Relaxed surfaces of Pb2Se11 (P21)

Miller indices refer to the conventional cell with roughly a = 4.8 Å, b = 4.2 Å, c = 35.8 Å, beta = 91.5°. A slab's termination, or an adsorbate's site, needn't be the most stable one. Unless it was free, the lattice is the bulk crystal's, which may come from another functional.

A (001) slab (4 Pb and 22 Se atoms), relaxed in r2SCAN+rVV10 with the first 19 atoms held:
26
Lattice="4.1872 0 0 0 4.919 0 0 0 47.6797" pbc="T T F"
Se 3.748 2.406 11.979
Se 1.029 4.063 12.859
Se 3.122 0.856 14.993
Se 1.654 2.513 15.873
Se 3.124 4.171 16.747
Se 1.03 0.961 18.888
Se 3.746 2.619 19.755
Se 1.023 4.275 20.642
Se 3.104 1.068 22.781
Se 1.634 2.699 23.69
Se 3.111 4.379 24.551
Pb 1.052 0.809 27.133
Se 3.131 2.773 27.367
Se 1.048 0.3 29.933
Pb 3.138 3.284 30.171
Pb 1.044 1.702 33.08
Se 3.141 4.686 33.317
Se 1.038 2.212 35.884
Pb 3.145 4.177 36.117
Se 3.092 0.621 7.222
Se 1.657 2.295 8.074
Se 3.124 3.95 8.967
Se 1.032 0.748 11.107
Se 1.006 0.633 38.709
Se 3.72 2.313 39.588
Se 0.97 3.96 40.474
